Relaxed crystal structures

NH4AgMoS4 (I-4), relaxed in r2SCAN+rVV10:
{"group": "I-4", "cell": {"a": 7.889, "c": 5.778}, "sites": [["Ag", "2a", 0, 0, 0], ["Mo", "2b", 0, 0, 0.5], ["N", "2c", 0, 0.5, 0.25], ["H", "8g", 0.0444, 0.4021, 0.3506], ["S", "8g", 0.1211, 0.7977, 0.7069]]}

NH4CuMoS4 (I-4), relaxed in r2SCAN+rVV10:
{"group": "I-4", "cell": {"a": 7.951, "c": 5.378}, "sites": [["Cu", "2a", 0, 0, 0], ["Mo", "2b", 0, 0, 0.5], ["N", "2c", 0, 0.5, 0.25], ["H", "8g", 0.0416, 0.4022, 0.3586], ["S", "8g", 0.1136, 0.804, 0.7379]]}

NH4SbS2 (C2/c), relaxed in r2SCAN+rVV10:
{"group": "C2/c", "cell": {"a": 8.792, "b": 9.504, "c": 6.85, "beta": 121.45}, "sites": [["Sb", "4e", 0, 0.0909, 0.25], ["N", "4e", 0, 0.6661, 0.25], ["S", "8f", 0.2074, 0.9362, 0.2175], ["H", "8f", 0.0861, 0.7319, 0.232], ["H", "8f", 0.0726, 0.6048, 0.3932]]}

Ge(NH2)2 (Cmc21), relaxed in r2SCAN+rVV10:
{"group": "Cmc2_1", "cell": {"a": 10.51, "b": 5.899, "c": 4.247}, "sites": [["Ge", "4a", 0, 0.1117, 0], ["N", "8b", 0.1368, 0.3121, 0.0164], ["H", "8b", 0.1289, 0.4355, 0.8462], ["H", "8b", 0.2197, 0.2296, 0.9696]]}

Ge(NH2)2 (Cmc21), relaxed in r2SCAN:
{"group": "Cmc2_1", "cell": {"a": 10.809, "b": 5.955, "c": 4.253}, "sites": [["Ge", "4a", 0, 0.1112, 0], ["N", "8b", 0.1334, 0.3093, 0.0165], ["H", "8b", 0.1265, 0.4313, 0.8469], ["H", "8b", 0.2141, 0.2274, 0.9732]]}

Sn(NH2)2 (Cmc21), relaxed in r2SCAN+rVV10:
{"group": "Cmc2_1", "cell": {"a": 9.955, "b": 5.844, "c": 5.046}, "sites": [["Sn", "4a", 0, 0.1231, 0], ["N", "8b", 0.1564, 0.3551, -0.002], ["H", "8b", 0.1538, 0.4477, 0.8238], ["H", "8b", 0.2439, 0.2647, 0.9956]]}

Si(NH2)2 (Cmc21), relaxed in r2SCAN+rVV10:
{"group": "Cmc2_1", "cell": {"a": 10.703, "b": 5.836, "c": 4.01}, "sites": [["Si", "4a", 0, 0.1129, 0], ["N", "8b", 0.1284, 0.2996, 0.0082], ["H", "8b", 0.1253, 0.4282, 0.8335], ["H", "8b", 0.2128, 0.2215, 0.9865]]}

Ge2N3H (Cmc21), relaxed in r2SCAN+rVV10:
{"group": "Cmc2_1", "cell": {"a": 9.626, "b": 5.61, "c": 5.053}, "sites": [["Ge", "8b", 0.1709, 0.1668, 0.29], ["N", "8b", 0.1989, 0.1305, 0.6459], ["N", "4a", 0, 0.2924, 0.2205], ["H", "4a", 0, 0.3934, 0.0522]]}

Ge(NH2)2 (Pbcn), relaxed in r2SCAN+rVV10:
{"group": "Pbcn", "cell": {"a": 10.497, "b": 5.917, "c": 4.249}, "sites": [["Ge", "4c", 0, 0.1114, 0.25], ["N", "8d", 0.1356, 0.3131, 0.2807], ["H", "8d", 0.1293, 0.4346, 0.1081], ["H", "8d", 0.2203, 0.2329, 0.2468]]}

Ge(NH2)2 (P21), relaxed in r2SCAN+rVV10:
{"group": "P2_1", "cell": {"a": 5.1, "b": 5.284, "c": 5.263, "beta": 110.22}, "sites": [["Ge", "2a", 0.2448, 0, 0.1446], ["N", "2a", 0.1371, 0.3747, 0.085], ["N", "2a", 0.1456, 0.9793, 0.4622], ["H", "2a", 0.2803, 0.4553, 0.0126], ["H", "2a", 0.1726, 0.4425, 0.276], ["H", "2a", 0.3178, 1.0024, 0.6311], ["H", "2a", 0.0691, 0.8031, 0.4821]]}

Ge(NH2)2 (C2/c), relaxed in r2SCAN+rVV10:
{"group": "C2/c", "cell": {"a": 10.514, "b": 5.897, "c": 4.265, "beta": 88.64}, "sites": [["Ge", "4e", 0, 0.1114, 0.25], ["N", "8f", 0.1345, 0.3148, 0.2764], ["H", "8f", 0.132, 0.4321, 0.098], ["H", "8f", 0.2204, 0.236, 0.2657]]}
